Relaxed crystal structures

Ga2GeO5 (P-6), relaxed in r2SCAN:
{"group": "P-6", "cell": {"a": 11.023, "c": 6.041}, "sites": [["Ga", "6l", 0.2179, 0.8806, 0.2499], ["Ga", "3j", 0.9105, 0.7405, 0], ["Ge", "3k", 0.9137, 0.7395, 0.5], ["Ge", "3j", 0.0446, 0.5657, 0], ["Ga", "3k", 0.0519, 0.5698, 0.5], ["O", "3j", 0.1773, 0.7453, 0], ["O", "3k", 0.188, 0.7583, 0.5], ["O", "3j", 0.2498, 0.0013, 0], ["O", "3k", 0.259, 0.0145, 0.5], ["O", "3j", 0.8884, 0.5654, 0], ["O", "3k", 0.8883, 0.5722, 0.5], ["O", "6l", 0.0105, 0.8294, 0.2585], ["O", "6l", 0.4206, 0.9318, 0.2413]]}

Ga2GeO5 (P6/m), relaxed in r2SCAN:
{"group": "P6/m", "cell": {"a": 16.056, "c": 2.979}, "sites": [["Ga", "6k", 0.4477, 0.2116, 0.5], ["Ga", "6j", 0.5659, 0.1175, 0], ["Ge", "6j", 0.3193, 1.0009, 0], ["O", "6j", 0.7037, 0.1927, 0], ["O", "6j", 0.3632, 0.1253, 0], ["O", "6j", 0.4244, 0.9946, 0], ["O", "6k", 0.537, 0.1656, 0.5], ["O", "6k", 0.2529, 0.949, 0.5]]}

Ga2GeO5 (P6/m), relaxed in r2SCAN:
{"group": "P6/m", "cell": {"a": 15.622, "c": 2.975}, "sites": [["Ge", "6k", 0.4309, 0.208, 0.5], ["Ga", "6j", 0.552, 0.1121, 0], ["Ga", "6j", 0.3042, 0.9837, 0], ["O", "6j", 0.7069, 0.1975, 0], ["O", "6j", 0.3585, 0.1203, 0], ["O", "6j", 0.4221, 0.9909, 0], ["O", "6k", 0.5292, 0.1699, 0.5], ["O", "6k", 0.2349, 0.916, 0.5]]}

GeO2 (P2/m), relaxed in r2SCAN:
{"group": "P2/m", "cell": {"a": 15.955, "b": 2.851, "c": 16.024, "beta": 90.28}, "sites": [["Ge", "1h", 0.5, 0.5, 0.5], ["Ge", "2m", 0.0788, 0, 0.6091], ["Ge", "2m", 0.1556, 0, 0.2273], ["Ge", "2m", 0.2356, 0, 0.8458], ["Ge", "2m", 0.3083, 0, 0.4598], ["Ge", "2m", 0.3802, 0, 0.0751], ["Ge", "2m", 0.4623, 0, 0.6921], ["Ge", "2n", 0.5736, 0.5, 0.1146], ["Ge", "2n", 0.6535, 0.5, 0.7329], ["Ge", "2n", 0.7301, 0.5, 0.348], ["Ge", "2n", 0.8146, 0.5, 0.9659], ["Ge", "2n", 0.8845, 0.5, 0.5814], ["Ge", "2n", 0.9576, 0.5, 0.2036], ["O", "2m", 0.1179, 0, 0.0203], ["O", "2m", 0.1941, 0, 0.6358], ["O", "2m", 0.2709, 0, 0.2552], ["O", "2m", 0.3516, 0, 0.8667], ["O", "2m", 0.4253, 0, 0.4848], ["O", "2m", 0.5, 0, 0.1013], ["O", "2m", 0.5799, 0, 0.7152], ["O", "2m", 0.6565, 0, 0.333], ["O", "2m", 0.7331, 0, 0.9478], ["O", "2m", 0.811, 0, 0.5649], ["O", "2m", 0.8886, 0, 0.174], ["O", "2m", 0.9667, 0, 0.7995], ["O", "2m", 0.0392, 0, 0.4074], ["O", "2n", 0.0917, 0.5, 0.537], ["O", "2n", 0.1679, 0.5, 0.1565], ["O", "2n", 0.2437, 0.5, 0.7682], ["O", "2n", 0.3222, 0.5, 0.3861], ["O", "2n", 0.4005, 0.5, 0.0014], ["O", "2n", 0.4764, 0.5, 0.6171], ["O", "2n", 0.5526, 0.5, 0.2344], ["O", "2n", 0.6306, 0.5, 0.8484], ["O", "2n", 0.7083, 0.5, 0.4657], ["O", "2n", 0.7809, 0.5, 0.0837], ["O", "2n", 0.8656, 0.5, 0.6974], ["O", "2n", 0.9363, 0.5, 0.3143]]}

Nd5GaGe2O13 (P21/m), relaxed in r2SCAN:
{"group": "P2_1/m", "cell": {"a": 9.808, "b": 7.176, "c": 9.824, "beta": 120.72}, "sites": [["Nd", "4f", 0.3377, -0.0004, 0.6619], ["Nd", "2e", 0.2359, 0.25, 1.0011], ["Nd", "2e", 0.0089, 0.25, 0.2412], ["Nd", "2e", 0.7582, 0.25, 0.7663], ["Ga", "2e", 0.4022, 0.25, 0.3743], ["Ge", "2e", 0.6303, 0.25, 0.0309], ["Ge", "2e", 0.9735, 0.25, 0.601], ["O", "2e", 0.3067, 0.25, 0.4902], ["O", "2e", 0.5059, 0.25, 0.827], ["O", "2e", 0.1778, 0.25, 0.6861], ["O", "2e", 0.6195, 0.25, 0.4796], ["O", "2e", 0.5277, 0.25, 0.1336], ["O", "2e", 0.8667, 0.25, 0.3929], ["O", "4f", 0.3508, 0.0472, 0.242], ["O", "4f", 0.7565, 0.0563, 0.0994], ["O", "4f", 0.9056, 0.0564, 0.6583], ["O", "2e", 0.002, 0.25, 0.0035]]}

Ga2GeO5 (P2/m), relaxed in r2SCAN:
{"group": "P2/m", "cell": {"a": 8.044, "b": 8.838, "c": 8.339, "beta": 90.69}, "sites": [["Ga", "1b", 0, 0.5, 0], ["Ga", "1h", 0.5, 0.5, 0.5], ["Ga", "2i", 0, 0.1604, 0], ["Ga", "2l", 0.5, 0.1732, 0.5], ["Ga", "2m", 0.8703, 0, 0.3598], ["Ga", "4o", 0.3638, 0.3301, 0.1413], ["Ge", "2m", 0.2464, 0, 0.2504], ["Ge", "4o", 0.7485, 0.3259, 0.2486], ["O", "2m", 0.922, 0, 0.1363], ["O", "2m", 0.4337, 0, 0.3626], ["O", "2m", 0.1008, 0, 0.402], ["O", "4o", 0.425, 0.3348, 0.3653], ["O", "4o", 0.9336, 0.33, 0.1389], ["O", "4o", 0.5966, 0.3181, 0.1014], ["O", "4o", 0.226, 0.1598, 0.128], ["O", "4o", 0.7347, 0.1732, 0.3798], ["O", "2n", 0.2305, 0.5, 0.1138], ["O", "2n", 0.7347, 0.5, 0.3589]]}
